Relaxed point defects in RbCuPdSe5 (P21/m)

Each is one defect in a periodic cell, named by the atoms that it adds and removes. Nearby atoms may have rearranged, and its site needn't be the most stable one. Unless it was free, the lattice is the bulk crystal's, which may come from another functional.

Se in place of one Cu atom (Cu5Pd6Rb6Se31, charge +3), relaxed in r2SCAN+rVV10:
48
Lattice="6.2611 7.274 0.0358 4.2549 0 8.8177 8.2674 -7.274 -8.7461" pbc="T T T"
Cu 11.936 -1.792 -7.78
Se 13.107 -0.046 -6.684
Se 8.693 -1.756 -5.301
Rb 8.963 -5.456 -4.757
Rb 11.821 -1.94 -3.97
Rb 5.491 -1.733 -4.003
Se 12.028 1.839 -3.408
Se 11.967 -5.417 -3.199
Se 7.848 -3.411 -2.053
Se 14.116 -0.225 -1.969
Se 7.797 -0.07 -1.917
Se 7.831 3.716 -1.881
Se 14.1 -3.572 -1.756
Se 3.195 -1.828 -1.425
Se 9.507 -1.77 -1.383
Se 15.775 -1.834 -1.292
Se 5.055 1.818 -1.181
Se 11.208 1.808 -1.202
Se 11.341 -5.451 -0.96
Cu 8.745 1.816 -0.846
Se 14.335 1.867 -0.324
Pd 6.249 -3.606 -0.051
Pd 6.234 -0.004 -0.003
Pd 12.523 -0.01 0.014
Pd 6.26 3.608 0.016
Pd 12.531 -3.593 0.133
Pd 6.309 7.251 0.088
Cu 3.669 -1.842 0.879
Cu 9.915 -1.816 0.944
Se 7.444 -1.805 1.196
Se 7.48 5.391 1.225
Se 13.738 -1.779 1.307
Se 3.033 1.793 1.412
Se 9.307 1.827 1.442
Se 4.639 0.058 1.891
Se 10.93 0.092 1.906
Se 15.784 1.792 1.916
Se 4.636 3.537 1.873
Se 10.965 3.572 1.906
Se 11.008 -3.606 2.064
Se 6.7 -1.9 3.401
Se 6.747 5.474 3.467
Rb 6.853 1.813 4.012
Rb 13.132 1.826 4.082
Rb 9.866 5.495 4.865
Se 10.013 1.782 5.397
Se 5.827 -0.075 6.945
Cu 6.869 1.791 7.907

Se in place of one Cu atom (Cu5Pd6Rb6Se31, charge -1), loosely relaxed in r2SCAN+rVV10:
48
Lattice="6.2611 7.274 0.0358 4.2549 0 8.8177 8.2674 -7.274 -8.7461" pbc="T T T"
Cu 11.864 -1.899 -7.811
Se 12.953 -0.072 -6.778
Se 8.813 -1.849 -5.34
Rb 8.832 -5.706 -4.748
Rb 12.015 -1.74 -3.871
Rb 5.719 -1.883 -3.844
Se 11.812 1.898 -3.419
Se 11.976 -5.566 -3.307
Se 8.881 -3.106 -2.618
Se 14.098 -3.653 -1.821
Se 7.824 0.024 -1.759
Se 7.838 3.711 -1.831
Se 14.256 -0.051 -1.712
Se 3.208 -1.84 -1.384
Se 15.704 -1.893 -1.348
Se 9.799 -1.276 -1.332
Se 5.037 1.776 -1.143
Se 11.264 1.839 -1.133
Se 11.313 -5.541 -1.042
Se 8.026 -4.355 -0.908
Cu 8.855 1.894 -0.793
Pd 12.504 -3.691 0.064
Pd 6.202 -0.041 0.084
Pd 12.513 0.017 0.056
Pd 6.229 3.577 0.056
Pd 6.275 7.213 0.087
Pd 12.292 3.643 0.212
Cu 9.818 -1.906 0.98
Cu 9.85 5.411 0.97
Se 13.682 -1.816 1.195
Se 7.37 -1.863 1.275
Se 7.418 5.365 1.258
Se 2.974 1.765 1.449
Se 9.181 1.722 1.521
Se 15.682 1.666 1.495
Se 10.887 -3.778 1.941
Se 10.857 0.004 1.932
Se 4.601 3.503 1.931
Se 4.576 0.007 1.954
Se 10.675 3.531 2.099
Se 6.865 5.28 3.542
Se 6.83 -1.835 3.576
Rb 13.068 1.801 3.942
Rb 6.808 1.72 4.039
Rb 9.917 5.441 4.954
Se 9.926 1.783 5.408
Se 5.837 -0.098 6.951
Cu 6.851 1.769 7.95

Se in place of one Cu atom (Cu5Pd6Rb6Se31, charge -3), loosely relaxed in r2SCAN+rVV10:
48
Lattice="6.2611 7.274 0.0358 4.2549 0 8.8177 8.2674 -7.274 -8.7461" pbc="T T T"
Cu 11.865 -1.848 -7.825
Se 12.898 -0.017 -6.779
Se 8.821 -1.88 -5.231
Rb 8.8 -5.536 -4.801
Rb 11.916 -2.121 -3.908
Se 12.033 -5.662 -3.376
Se 11.843 1.515 -3.376
Se 7.028 -3.067 -1.961
Se 13.986 -0.167 -1.862
Se 8.933 -4.273 -1.767
Se 14.209 -3.656 -1.765
Se 8.06 -0.041 -1.818
Se 8.023 3.718 -1.816
Se 9.997 -1.295 -1.362
Se 3.422 -1.831 -1.274
Se 15.687 -1.762 -1.339
Se 5.142 1.827 -1.22
Se 11.45 -5.591 -1.083
Se 11.283 1.764 -1.092
Cu 8.832 1.864 -0.717
Pd 6.38 0.06 0.014
Pd 6.342 3.579 0.043
Pd 12.577 -3.717 0.087
Pd 12.53 0.018 0.117
Pd 12.173 3.702 0.121
Pd 6.363 7.191 0.121
Cu 9.82 -1.892 0.903
Cu 9.922 5.401 1.11
Se 7.396 -1.855 1.196
Se 13.671 -1.84 1.296
Se 15.646 1.682 1.301
Se 7.499 5.359 1.336
Se 3.063 1.765 1.44
Se 9.208 1.717 1.562
Se 10.853 -3.787 1.875
Se 4.696 0.049 1.94
Se 4.66 3.532 1.862
Se 10.893 0.037 1.966
Se 10.81 3.51 2.211
Se 6.771 -1.942 3.535
Se 6.876 5.347 3.621
Rb 13.165 1.735 3.943
Rb 6.835 1.774 4.037
Rb 9.789 -1.434 4.643
Rb 9.961 5.45 5.025
Se 9.961 1.974 5.306
Se 6.002 -0.127 7.039
Cu 6.991 1.776 7.932

Se in place of one Cu atom (Cu5Pd6Rb6Se31, charge +2, atomic moments summing to 0.8 μB), relaxed in r2SCAN+rVV10:
48
Lattice="6.2611 7.274 0.0358 4.2549 0 8.8177 8.2674 -7.274 -8.7461" pbc="T T T"
Cu 11.942 -1.764 -7.806
Se 13.119 -0.047 -6.67
Se 8.726 -1.749 -5.301
Rb 8.964 -5.458 -4.737
Rb 11.843 -1.974 -3.954
Rb 5.519 -1.665 -4.007
Se 11.972 1.819 -3.418
Se 11.973 -5.447 -3.199
Se 7.758 -3.451 -2.096
Se 14.068 -0.188 -1.996
Se 7.82 -0.059 -1.89
Se 7.84 3.722 -1.88
Se 14.127 -3.573 -1.75
Se 3.212 -1.832 -1.417
Se 9.44 -1.832 -1.446
Se 15.742 -1.783 -1.326
Se 5.063 1.817 -1.189
Se 11.22 1.809 -1.2
Se 11.37 -5.454 -0.942
Cu 8.769 1.827 -0.863
Se 14.41 1.86 -0.155
Pd 6.254 -3.633 -0.049
Pd 6.234 -0.009 -0.001
Pd 12.534 0.023 0.014
Pd 6.253 3.609 0.009
Pd 12.57 -3.602 0.148
Pd 6.333 7.248 0.104
Cu 9.924 -1.85 0.882
Cu 3.667 -1.839 0.893
Se 7.447 -1.821 1.18
Se 7.485 5.374 1.227
Se 13.748 -1.753 1.294
Se 3.029 1.787 1.405
Se 9.288 1.828 1.426
Se 4.639 0.054 1.897
Se 10.886 0.071 1.867
Se 4.615 3.552 1.854
Se 10.94 3.559 1.91
Se 15.769 1.8 1.998
Se 11.027 -3.59 2.07
Se 6.738 -1.903 3.403
Se 6.769 5.464 3.479
Rb 6.816 1.815 4.003
Rb 13.072 1.815 4.072
Rb 9.891 5.488 4.872
Se 9.955 1.845 5.371
Se 5.851 -0.079 6.955
Cu 6.885 1.798 7.9

Se in place of one Pd atom (Cu6Pd5Rb6Se31, charge +2), loosely relaxed in r2SCAN+rVV10:
48
Lattice="6.2611 7.274 0.0358 4.2549 0 8.8177 8.2674 -7.274 -8.7461" pbc="T T T"
Cu 11.862 -1.894 -7.858
Se 12.638 0.018 -6.743
Se 8.766 -1.872 -5.329
Rb 8.835 -5.472 -4.859
Rb 5.632 -1.787 -3.96
Rb 11.858 -1.864 -3.872
Se 11.925 -5.497 -3.41
Se 12.016 1.837 -3.372
Se 7.859 -3.557 -1.865
Se 7.892 -0.087 -1.852
Se 14.082 -0.084 -1.85
Se 14.138 -3.596 -1.826
Se 7.906 3.697 -1.813
Se 3.299 -1.871 -1.356
Se 9.492 -1.821 -1.359
Se 15.701 -1.838 -1.364
Se 11.253 -5.318 -1.21
Se 5.144 1.848 -1.162
Se 11.34 1.8 -1.129
Cu 15.11 1.811 -0.89
Cu 8.886 1.789 -0.849
Pd 12.459 -3.597 0.009
Pd 6.319 0.021 0.043
Pd 12.485 -0.047 0.043
Pd 6.313 3.613 0.089
Pd 12.523 3.63 0.065
Cu 3.659 -1.822 0.991
Cu 9.898 -1.813 0.967
Se 13.665 -1.859 1.242
Se 7.457 -1.823 1.227
Se 3.06 1.764 1.406
Se 7.544 5.309 1.375
Se 9.307 1.802 1.471
Se 15.468 1.855 1.464
Se 10.891 -3.719 1.915
Se 4.719 0.063 1.928
Se 4.618 3.536 1.901
Se 10.915 0.067 1.951
Se 10.932 3.557 1.953
Se 6.773 -1.831 3.467
Se 6.808 5.487 3.546
Rb 6.904 1.836 3.995
Rb 13.153 1.783 4.071
Rb 9.942 5.458 4.933
Se 10.017 1.882 5.404
Se 6.07 -0.084 6.84
Cu 6.965 1.824 7.877
Se 10.347 7.128 8.759

Se in place of one Pd atom (Cu6Pd5Rb6Se31, charge -2), relaxed in r2SCAN+rVV10:
48
Lattice="6.2611 7.274 0.0358 4.2549 0 8.8177 8.2674 -7.274 -8.7461" pbc="T T T"
Cu 11.827 -1.713 -7.669
Se 12.069 0.171 -6.278
Se 8.732 -1.914 -5.231
Rb 8.765 -5.59 -5.002
Rb 5.626 -1.808 -3.94
Rb 11.871 -2.002 -3.78
Se 11.956 -5.428 -3.623
Se 11.954 1.643 -3.366
Se 7.888 -0.052 -1.884
Se 7.878 -3.603 -1.845
Se 14.194 -3.601 -1.76
Se 14.13 -0.128 -1.785
Se 7.984 3.718 -1.736
Se 9.464 -1.819 -1.375
Se 11.386 -5.417 -1.305
Se 3.498 -1.97 -1.302
Se 15.777 -1.818 -1.188
Se 5.163 1.905 -1.205
Se 11.391 1.804 -1.083
Cu 9.009 -5.519 -1.014
Cu 8.969 1.781 -0.875
Pd 6.263 -3.63 0.033
Pd 12.46 -3.618 0.012
Se 0.023 0.007 0.009
Pd 6.274 0.049 -0.012
Pd 12.514 -0.035 0.119
Pd 6.326 3.627 0.094
Cu 9.815 -1.768 0.972
Cu 3.543 -1.748 1.065
Se 7.396 -1.792 1.185
Se 13.619 -1.894 1.314
Se 3.012 1.825 1.299
Se 15.293 1.972 1.397
Se 7.42 5.419 1.407
Se 9.317 1.827 1.475
Se 10.797 -3.709 1.838
Se 4.662 0.137 1.895
Se 4.594 3.609 1.871
Se 10.91 3.605 1.948
Se 10.894 0.061 1.987
Se 6.831 -1.641 3.47
Se 6.835 5.44 3.722
Rb 6.917 2.012 3.887
Rb 13.157 1.816 4.041
Rb 10.02 5.606 5.114
Se 10.051 1.926 5.34
Se 6.727 -0.165 6.377
Cu 6.949 1.707 7.783

Se in place of one Pd atom (Cu6Pd5Rb6Se31, charge -4), loosely relaxed in r2SCAN+rVV10:
48
Lattice="6.2611 7.274 0.0358 4.2549 0 8.8177 8.2674 -7.274 -8.7461" pbc="T T T"
Cu 11.781 -1.712 -7.742
Se 12.367 0.169 -6.51
Se 8.884 -1.928 -5.15
Rb 8.632 -5.49 -4.972
Rb 5.725 -1.749 -3.999
Rb 11.967 -1.906 -3.797
Se 11.685 -5.33 -3.698
Se 11.902 1.733 -3.295
Se 7.773 -3.562 -1.868
Se 14.139 -0.11 -1.791
Se 7.898 0.004 -1.837
Se 8.106 3.692 -1.819
Se 14.115 -3.565 -1.694
Se 11.255 -5.283 -1.38
Se 9.447 -1.832 -1.431
Se 3.816 -2.315 -1.308
Se 15.903 -1.697 -1.288
Se 5.1 1.924 -1.266
Cu 8.924 -5.435 -1.035
Se 11.385 1.77 -0.987
Cu 8.947 1.786 -0.714
Pd 6.263 3.815 -0.109
Pd 12.312 -3.555 -0.023
Pd 6.248 0.064 -0.004
Pd 6.283 -3.58 0.094
Pd 12.529 -0.101 0.115
Cu 9.874 -1.741 0.87
Cu 3.8 -1.837 0.989
Se 7.453 -1.731 1.232
Se 13.644 -1.95 1.346
Se 3.046 1.878 1.344
Se 15.251 1.929 1.4
Se 9.318 1.935 1.648
Se 7.848 4.682 1.624
Se 4.642 3.699 1.792
Se 10.687 -3.688 1.854
Se 4.647 0.156 1.887
Se 10.905 0.05 1.97
Se 11.117 3.539 2.142
Se 6.888 -1.741 3.533
Se 6.834 5.487 3.611
Rb 13.137 1.639 4.104
Rb 6.693 1.951 4.072
Rb 9.993 5.538 4.898
Se 9.874 1.856 5.242
Se 6.005 -0.119 6.91
Cu 6.935 1.806 7.83
Se 10.342 6.571 8.14

Se in place of one Pd atom (Cu6Pd5Rb6Se31, charge +1, atomic moments summing to 0.8 μB), relaxed in r2SCAN+rVV10:
48
Lattice="6.2611 7.274 0.0358 4.2549 0 8.8177 8.2674 -7.274 -8.7461" pbc="T T T"
Cu 11.815 -1.888 -7.79
Se 12.669 0.032 -6.749
Se 8.767 -1.9 -5.288
Rb 8.826 -5.512 -4.879
Rb 5.633 -1.778 -3.956
Rb 11.881 -1.867 -3.889
Se 11.929 -5.484 -3.45
Se 11.997 1.829 -3.376
Se 7.847 -3.561 -1.88
Se 7.886 -0.074 -1.859
Se 14.135 -3.58 -1.797
Se 14.087 -0.095 -1.835
Se 7.928 3.697 -1.817
Se 9.479 -1.82 -1.375
Se 3.307 -1.864 -1.348
Se 15.707 -1.821 -1.311
Se 11.239 -5.307 -1.244
Se 5.141 1.835 -1.189
Se 11.34 1.804 -1.121
Cu 15.094 1.816 -0.889
Cu 8.892 1.791 -0.845
Pd 12.431 -3.587 0.011
Pd 6.295 0.011 0.026
Pd 12.492 -0.035 0.061
Pd 6.333 3.559 0.08
Pd 12.524 3.629 0.062
Cu 9.895 -1.811 0.946
Cu 3.657 -1.837 0.995
Se 7.447 -1.821 1.216
Se 13.637 -1.867 1.269
Se 3.06 1.781 1.383
Se 15.454 1.842 1.449
Se 7.525 5.269 1.352
Se 9.314 1.803 1.476
Se 10.847 -3.725 1.919
Se 4.689 0.068 1.915
Se 4.628 3.54 1.885
Se 10.908 0.055 1.954
Se 10.942 3.551 1.968
Se 6.787 -1.835 3.47
Se 6.832 5.444 3.556
Rb 6.885 1.835 3.978
Rb 13.146 1.767 4.062
Rb 9.95 5.469 4.958
Se 10.006 1.875 5.367
Se 6.082 -0.068 6.836
Cu 6.976 1.843 7.853
Se 10.498 7.255 8.841

Se in place of one Pd atom (Cu6Pd5Rb6Se31, charge -1, atomic moments summing to 0.7 μB), relaxed in r2SCAN+rVV10:
48
Lattice="6.2611 7.274 0.0358 4.2549 0 8.8177 8.2674 -7.274 -8.7461" pbc="T T T"
Cu 11.82 -1.794 -7.706
Se 12.504 0.09 -6.49
Se 8.77 -1.861 -5.241
Rb 8.846 -5.483 -4.881
Rb 5.647 -1.802 -3.952
Rb 11.874 -1.949 -3.818
Se 12.019 -5.503 -3.498
Se 11.987 1.715 -3.394
Se 7.879 -0.063 -1.856
Se 7.867 -3.57 -1.845
Se 14.162 -3.577 -1.768
Se 14.123 -0.101 -1.809
Se 7.969 3.717 -1.787
Se 9.473 -1.815 -1.357
Se 3.388 -1.874 -1.347
Se 11.305 -5.34 -1.249
Se 15.746 -1.813 -1.234
Se 5.154 1.857 -1.197
Se 11.365 1.815 -1.124
Cu 8.933 1.788 -0.872
Cu 15.172 1.794 -0.91
Pd 6.263 -3.632 0.033
Pd 12.451 -3.584 0.03
Pd 6.272 0.018 0.023
Pd 12.514 -0.012 0.082
Pd 6.337 3.592 0.075
Cu 3.619 -1.787 1.014
Cu 9.853 -1.781 0.976
Se 7.422 -1.808 1.228
Se 13.635 -1.849 1.302
Se 3.045 1.821 1.34
Se 7.485 5.35 1.352
Se 9.314 1.822 1.46
Se 15.403 1.88 1.451
Se 10.819 -3.71 1.891
Se 4.666 0.108 1.916
Se 4.628 3.583 1.874
Se 10.922 3.576 1.949
Se 10.907 0.07 1.961
Se 6.801 -1.707 3.498
Se 6.77 5.515 3.6
Rb 6.916 1.962 3.924
Rb 13.141 1.812 4.057
Rb 9.942 5.495 4.988
Se 10.019 1.871 5.347
Se 6.291 -0.084 6.588
Cu 6.965 1.797 7.813
Se 4.261 0.006 8.815
